Relaxed surfaces of Sr2TaTiO6 (Fm-3m)

Miller indices refer to the conventional cell with roughly a = 7.9 Å. A slab's termination, or an adsorbate's site, needn't be the most stable one. Unless it was free, the lattice is the bulk crystal's, which may come from another functional.

A (100) slab (18 O, 6 Sr, 3 Ta and 3 Ti atoms), relaxed in r2SCAN+rVV10 with the first 10 atoms held:
30
Lattice="5.606 0 0 0 5.606 0 0 0 25.315" pbc="T T F"
Ti 0 0 11.664
O 1.398 1.398 11.664
O 4.208 1.398 11.664
Ta 2.803 2.803 11.664
O 1.398 4.208 11.664
O 4.208 4.208 11.664
O 0 0 13.641
Sr 2.803 0 13.646
Sr 0 2.803 13.646
O 2.803 2.803 13.651
O 1.399 1.399 7.734
O 4.207 1.399 7.734
O 1.399 4.207 7.734
O 4.207 4.207 7.734
Ta 0 0 7.796
Ti 2.803 2.803 7.79
Sr 2.803 0 9.586
Sr 0 2.803 9.586
O 0 0 9.675
O 2.803 2.803 9.667
Ta 0 0 15.641
O 1.404 1.404 15.628
O 4.202 1.404 15.628
O 1.404 4.202 15.628
O 4.202 4.202 15.628
Ti 2.803 2.803 15.692
Sr 2.803 0 17.439
Sr 0 2.803 17.439
O 0 0 17.611
O 2.803 2.803 17.588

A (110) slab (24 O, 8 Sr, 4 Ta and 4 Ti atoms), relaxed in r2SCAN+rVV10:
40
Lattice="5.606 0 0 0 7.9281 0 0 0 26.619" pbc="T T F"
O 3.957 0 8.097
O 3.973 3.964 8.14
O 0.126 1.974 9.132
Sr 2.777 1.993 9.091
Sr 2.777 5.935 9.091
O 0.126 5.954 9.132
Ta 5.458 0 9.178
Ti 5.408 3.964 9.164
O 1.63 0 10.283
O 1.646 3.964 10.27
O 4.475 0 10.792
O 4.457 3.964 10.78
Ti 2.78 0 11.897
O 2.804 1.975 11.897
Ta 2.786 3.964 11.905
O 2.804 5.953 11.897
Sr 0.023 1.991 11.951
Sr 0.023 5.938 11.951
O 1.218 0 13.136
O 1.218 3.964 13.125
O 4.021 0 13.493
O 4.021 3.964 13.483
Ta 5.589 0 14.714
O 0.001 1.989 14.722
Sr 2.826 1.974 14.668
Ti 5.583 3.964 14.722
O 0.001 5.939 14.722
Sr 2.826 5.955 14.668
O 1.654 0 15.839
O 1.672 3.964 15.827
O 4.449 0 16.349
O 4.433 3.964 16.336
Ta 2.655 3.964 17.441
Ti 2.605 0 17.455
O 2.929 1.99 17.487
Sr 5.58 1.971 17.528
O 2.929 5.938 17.487
Sr 5.58 5.957 17.528
O 1.17 0 18.479
O 1.154 3.964 18.522

A (111) slab (36 O, 12 Sr, 6 Ta and 6 Ti atoms), relaxed in r2SCAN+rVV10:
60
Lattice="5.606 0 0 0 9.7099 0 0 0 29.1318" pbc="T T F"
Ti 0.149 3.147 8.171
O 5.349 1.424 8.546
Sr 2.819 1.075 8.734
O 2.464 6.212 8.7
O 1.828 3.444 8.814
Sr 0.017 6.668 8.766
O 4.566 4.295 8.931
O 1.378 8.856 8.99
O 4.204 8.68 9.112
Ta 2.831 4.877 9.881
Ta 5.584 9.63 9.953
O 1.384 1.025 11
O 1.304 5.569 11.004
O 4.105 5.878 11.034
Sr 2.747 8.033 11.031
O 4.203 0.921 11.083
Sr 0.003 3.207 11.253
O 2.936 3.36 11.321
O 0.099 8.207 11.336
Ti 2.794 1.632 12.213
Ti 5.585 6.452 12.263
O 2.751 9.596 13.229
O 5.541 4.76 13.263
Sr 2.79 4.864 13.381
Sr 5.586 9.708 13.402
O 1.383 2.346 13.457
O 4.183 2.287 13.5
O 1.403 7.115 13.472
O 4.215 7.18 13.488
Ta 5.575 3.236 14.542
Ta 2.787 8.091 14.541
O 1.381 4.126 15.628
O 4.181 4.184 15.581
O 4.215 9.001 15.596
O 1.402 9.067 15.61
Sr 2.791 1.609 15.702
Sr 5.586 6.474 15.681
O 5.54 1.712 15.82
O 2.749 6.586 15.853
Ti 5.585 0.021 16.82
Ti 2.795 4.84 16.869
O 0.101 7.975 17.747
O 2.938 3.113 17.764
Sr 0.004 3.265 17.832
O 4.106 0.594 18.05
O 4.204 5.552 17.996
O 1.305 0.904 18.078
O 1.386 5.447 18.085
Sr 2.747 8.148 18.052
Ta 5.584 6.552 19.129
Ta 2.832 1.595 19.202
O 4.204 7.5 19.971
O 1.378 7.325 20.094
O 4.567 2.175 20.155
O 1.828 3.027 20.269
Sr 2.819 5.397 20.349
Sr 0.018 9.513 20.317
O 2.464 0.259 20.383
O 5.349 5.045 20.533
Ti 0.149 3.324 20.913

A (210) slab (36 O, 12 Sr, 6 Ta and 6 Ti atoms), relaxed in r2SCAN+rVV10 with the first 20 atoms held:
60
Lattice="7.9281 0 0 -3.964 8.8639 0 0 0 25.1569" pbc="T T F"
O 0 3.55 11.25
O 3.964 3.541 11.246
Sr -1.982 7.977 11.248
Sr 1.982 7.977 11.248
O 0 0.884 12.139
O 3.964 0.889 12.13
O -1.977 5.318 12.134
Ti 0 5.318 12.134
O 1.977 5.318 12.134
Ta 3.964 5.318 12.134
Sr 1.982 2.659 13.021
Sr 5.946 2.659 13.021
O 0 7.087 13.018
O 3.964 7.096 13.023
Ti 0 0 13.907
O 1.977 0 13.907
Ta 3.964 0 13.907
O 5.951 0 13.907
O 0 4.434 13.902
O 3.964 4.43 13.911
O 0 5.294 7.851
O 3.964 5.373 7.91
Sr 2.08 0.855 7.986
Sr 5.848 0.855 7.986
O 0 2.538 8.548
O 3.964 2.52 8.584
Ta 0 6.958 8.587
O -1.983 7.22 8.607
O 1.983 7.22 8.607
Ti 3.964 6.937 8.677
Sr 2.031 4.316 9.094
Sr 5.898 4.316 9.094
O 0 0.032 9.379
O 3.964 0.03 9.533
Ta 0 1.817 10.339
Ti 3.964 1.784 10.334
O 1.983 1.769 10.372
O 5.945 1.769 10.372
O 3.964 6.327 10.437
O 0 6.36 10.448
O 0 1.829 14.643
O 3.964 1.81 14.676
Sr -1.963 6.016 14.707
Sr 1.963 6.016 14.707
O 1.982 3.525 15.605
O 5.946 3.525 15.605
Ta 0 3.437 15.791
O 0 8.093 15.78
O 3.964 8.163 15.815
Ti 3.964 3.403 15.851
Sr 1.996 0.96 16.51
Sr 5.932 0.96 16.51
O 0 5.369 16.489
O 3.964 5.302 16.609
O 0 2.288 17.246
O 3.964 2.282 17.214
Ti 0 6.976 17.287
Ta 3.964 6.99 17.315
O -1.997 7.301 17.554
O 1.997 7.301 17.554

A (100) slab (36 O, 12 Sr, 6 Ta and 6 Ti atoms), relaxed in r2SCAN+rVV10:
60
Lattice="5.606 0 0 0 11.212 0 0 0 27.302" pbc="T T F"
O 0 0.321 7.719
O 2.803 2.498 7.748
Sr 2.803 0.129 7.921
Sr 0 2.742 7.923
Ti 2.803 2.898 9.54
O 1.356 4.217 9.527
O 4.25 4.217 9.527
O 1.458 9.814 9.534
O 4.148 9.814 9.534
Ta 0 11.131 9.593
O 1.397 1.397 9.837
O 4.209 1.397 9.837
Ta 0 5.658 9.83
O 1.401 7.02 9.906
O 4.205 7.02 9.906
Ti 2.803 8.385 9.859
Sr 2.803 0.065 11.648
Sr 0 2.704 11.621
O 2.803 3.026 11.647
O 0 5.341 11.68
Sr 2.803 5.584 11.655
Sr 0 8.463 11.697
O 2.803 8.641 11.689
O 0 11.005 11.653
O 1.395 1.402 13.496
O 4.211 1.402 13.496
O 1.404 7.004 13.481
O 4.202 7.004 13.481
Ta 2.803 2.815 13.6
Ti 0 0 13.651
Ti 0 5.606 13.651
Ta 2.803 8.397 13.702
O 1.404 4.208 13.821
O 4.202 4.208 13.821
O 1.395 9.81 13.806
O 4.211 9.81 13.806
O 0 0.207 15.649
O 2.803 2.571 15.613
Sr 0 2.749 15.605
Sr 2.803 5.628 15.647
O 0 5.871 15.622
O 2.803 8.186 15.655
Sr 0 8.508 15.681
Sr 2.803 11.147 15.654
Ti 2.803 2.827 17.443
O 1.401 4.192 17.396
O 4.205 4.192 17.396
Ta 0 5.554 17.472
O 1.397 9.815 17.465
O 4.209 9.815 17.465
Ta 0 0.081 17.709
O 1.458 1.398 17.768
O 4.148 1.398 17.768
O 1.356 6.995 17.775
O 4.25 6.995 17.775
Ti 2.803 8.314 17.762
Sr 0 8.47 19.379
Sr 2.803 11.083 19.381
O 2.803 8.714 19.554
O 0 10.891 19.583
